Relaxed structures: R-3c InBO3(10-11) on C2/c Ta2O5(100)

2 cells of InBO3(10-11) on 2 of Ta2O5(100), with [1-210] along [010]; the film is strained by +3.3% and +0.0% in the plane and −0.8% along its normal. The learned potential PET-MAD placed the film on the substrate, for up to three pairs of terminations. DFT then relaxed up to 6 Å on each side of the interface, with the rest of the substrate held and the rest of the film rigid, and the same atoms of each slab alone.

The interface (18 B, 18 In, 114 O and 24 Ta atoms), relaxed in r2SCAN+rVV10:
174
Lattice="4.8378 0 0 0 11.0218 0 0 0 50.4" pbc="T T F"
O 4.69 2.388 6.685
O 0.137 5.141 6.687
O 4.69 7.898 6.685
O 0.137 10.652 6.687
Ta 3.755 0.892 7.493
O 2.269 2.119 7.5
Ta 1.074 3.646 7.494
O 2.556 4.876 7.499
Ta 3.755 6.403 7.493
O 2.269 7.63 7.5
Ta 1.074 9.157 7.494
O 2.556 10.387 7.499
O 4.342 0.986 9.288
O 0.492 3.737 9.29
O 4.342 6.497 9.288
O 0.492 9.248 9.29
O 2.139 0.108 10.628
O 2.699 2.864 10.627
O 2.139 5.619 10.628
O 2.699 8.375 10.627
Ta 3.644 1.339 11.022
Ta 1.195 4.095 11.022
Ta 3.644 6.85 11.022
Ta 1.195 9.606 11.022
O 0.348 2.291 11.836
O 4.49 5.046 11.836
O 0.348 7.802 11.836
O 4.49 10.557 11.836
O 2.767 1.221 12.94
O 2.071 3.976 12.94
O 2.767 6.731 12.94
O 2.071 9.487 12.94
Ta 1.231 2.188 13.757
Ta 3.607 4.943 13.757
Ta 1.231 7.699 13.757
Ta 3.607 10.454 13.757
O 0.273 0.659 14.143
O 4.565 3.414 14.143
O 0.273 6.17 14.143
O 4.565 8.925 14.143
O 1.959 2.548 15.488
O 2.879 5.304 15.488
O 1.959 8.059 15.488
O 2.879 10.815 15.488
O 4.565 1.682 16.833
O 0.273 4.437 16.833
O 4.565 7.193 16.833
O 0.273 9.948 16.833
Ta 3.607 0.153 17.219
Ta 1.231 2.908 17.219
Ta 3.607 5.664 17.219
Ta 1.231 8.419 17.219
O 2.071 1.12 18.036
O 2.767 3.876 18.036
O 2.071 6.631 18.036
O 2.767 9.387 18.036
O 4.483 0.06 19.136
O 0.348 2.81 19.131
O 4.496 5.565 19.159
O 0.36 8.315 19.16
Ta 1.196 1.009 19.932
Ta 3.635 3.776 19.936
Ta 1.183 6.537 20.021
Ta 3.65 9.274 19.953
O 2.699 2.239 20.334
O 2.717 7.742 20.349
O 2.122 10.503 20.337
O 2.153 4.994 20.36
O 0.484 1.409 21.672
O 4.379 4.062 21.683
O 4.323 9.671 21.67
O 0.586 6.848 21.774
O 2.728 0.465 23.314
O 2.234 8.616 23.346
Ta 1.114 1.546 23.422
O 2.233 3.102 23.424
O 2.793 5.846 23.37
Ta 3.806 4.208 23.451
Ta 3.644 9.825 23.451
Ta 1.223 6.902 23.628
O 0.379 5.291 24.145
O 4.706 8.293 24.198
O 0.372 10.897 24.163
O 4.655 2.634 24.32
In 0.981 9.458 25.645
O 3.173 9.974 25.644
O 1.666 7.203 25.715
O 4.398 6.155 26.423
B 2.946 0.016 26.54
O 1.626 0.409 26.487
B 0.848 6.42 26.61
O 2.4 3.061 27.361
O 0.075 8.779 27.417
O 3.837 0.456 27.49
In 3.217 7.369 27.535
In 0.688 1.915 27.614
O 1.544 6.086 27.749
B 3.074 3.475 28.442
O 4.476 3.532 28.443
O 2.177 9.096 28.442
B 0.796 9.084 28.538
O 1.445 0.929 29.385
O 3.9 6.522 29.388
In 0.746 5.153 29.482
In 3.219 10.709 29.509
O 2.45 3.824 29.65
O 0.118 9.398 29.684
B 0.774 1.298 30.527
O 4.23 1.334 30.493
B 3.182 6.836 30.519
O 1.807 6.856 30.508
O 0.079 4.327 31.369
O 2.498 9.838 31.369
In 3.192 2.986 31.516
In 0.773 8.497 31.516
O 1.464 1.645 31.66
O 3.883 7.156 31.66
B 0.776 4.645 32.517
O 2.156 4.646 32.517
B 3.195 10.156 32.517
O 4.575 10.157 32.517
O 3.884 2.139 33.376
O 1.465 7.65 33.376
In 0.771 0.797 33.521
In 3.19 6.308 33.521
O 0.079 4.968 33.665
O 2.498 10.479 33.665
O 1.807 2.457 34.524
B 3.186 2.458 34.524
B 0.767 7.969 34.524
O 4.226 7.968 34.524
O 2.498 5.461 35.381
O 0.079 10.972 35.381
In 0.773 4.12 35.527
In 3.192 9.631 35.527
O 3.883 2.779 35.671
O 1.464 8.29 35.671
B 0.776 0.269 36.528
O 2.156 0.27 36.529
B 3.195 5.78 36.528
O 4.575 5.781 36.529
O 1.465 3.273 37.387
O 3.884 8.784 37.387
In 3.19 1.931 37.532
In 0.771 7.442 37.532
O 0.079 0.591 37.676
O 2.498 6.102 37.676
B 0.772 3.601 38.536
B 3.188 9.112 38.52
O 4.233 3.584 38.571
O 1.812 9.067 38.57
O 2.518 0.926 39.231
O 0.067 6.578 39.451
In 0.775 10.733 39.535
In 3.184 5.268 39.629
O 1.48 3.908 39.685
O 3.879 9.473 39.658
B 3.129 1.283 40.394
O 4.495 1.289 40.558
B 0.706 6.96 40.641
O 2.104 6.891 40.658
O 2.292 1.546 41.434
In 0.722 3.044 41.514
O 3.849 4.289 41.486
In 3.209 8.557 41.453
O 1.503 9.864 41.528
O 0.039 7.407 41.721
B 3.236 3.663 42.576
B 0.805 10.313 42.65
O 4.249 10.152 42.68
O 1.972 3.825 42.946
In 3.167 0.856 43.207
O 4.093 2.69 43.199
O 1.385 10.983 43.684

The strained slab of R-3c InBO3(10-11) alone (18 B, 18 In and 54 O atoms), relaxed in r2SCAN+rVV10:
90
Lattice="4.8378 0 0 0 11.0218 0 0 0 32" pbc="T T F"
O 3.797 10.458 6.86
O 1.68 7.742 7.348
In 0.755 9.578 7.304
O 4.397 6.58 7.594
B 3.224 0.113 7.892
O 1.828 0.272 7.871
B 0.823 6.758 7.96
O 2.463 3.018 8.813
O 3.924 0.564 9.013
In 3.153 7.396 9.01
In 0.795 1.871 9.08
O 1.444 6.144 9.055
O 4.726 8.888 9.08
B 3.13 3.466 9.893
O 4.529 3.54 9.874
O 2.088 9.138 9.97
B 0.721 9.146 10.125
O 3.906 6.524 10.84
O 1.464 0.951 10.869
In 0.772 5.163 10.895
In 3.201 10.72 10.989
O 2.489 3.845 11.084
O 0.102 9.493 11.29
B 0.774 1.313 12.007
O 4.235 1.356 11.965
O 1.819 6.844 11.957
B 3.198 6.831 11.988
O 0.087 4.326 12.847
O 2.506 9.837 12.847
In 3.2 2.985 12.993
In 0.781 8.496 12.993
O 1.472 1.644 13.138
O 3.891 7.155 13.138
B 0.785 4.645 13.995
O 2.164 4.646 13.995
B 3.204 10.156 13.995
O 4.583 10.157 13.995
O 3.892 2.138 14.854
O 1.473 7.649 14.854
In 0.779 0.796 14.999
In 3.198 6.307 14.999
O 0.088 4.967 15.143
O 2.506 10.478 15.143
O 1.815 2.457 16.002
B 3.194 2.458 16.001
B 0.775 7.969 16.001
O 4.234 7.968 16.002
O 2.506 5.461 16.858
O 0.087 10.972 16.858
In 0.781 4.119 17.005
In 3.2 9.63 17.005
O 3.891 2.779 17.149
O 1.472 8.289 17.149
B 0.785 0.268 18.006
O 2.164 0.269 18.006
B 3.204 5.779 18.006
O 4.583 5.78 18.006
O 1.473 3.272 18.865
O 3.892 8.783 18.865
In 3.198 1.931 19.01
In 0.779 7.442 19.01
O 0.088 0.591 19.154
O 2.506 6.101 19.154
B 0.781 3.6 20.013
O 4.241 3.584 20.049
O 1.821 9.066 20.048
B 3.196 9.112 19.998
O 2.526 0.926 20.709
O 0.075 6.577 20.929
In 0.783 10.732 21.013
In 3.192 5.267 21.107
O 3.887 9.472 21.136
O 1.488 3.907 21.162
B 3.137 1.282 21.872
O 4.503 1.288 22.036
O 2.112 6.89 22.136
B 0.715 6.959 22.119
O 2.3 1.545 22.912
In 3.217 8.556 22.931
In 0.731 3.043 22.992
O 3.857 4.288 22.964
O 1.511 9.863 23.006
O 0.047 7.406 23.199
B 3.244 3.662 24.054
B 0.813 10.312 24.128
O 4.257 10.152 24.157
O 1.98 3.824 24.424
In 3.175 0.855 24.684
O 4.101 2.689 24.677
O 1.393 10.982 25.161
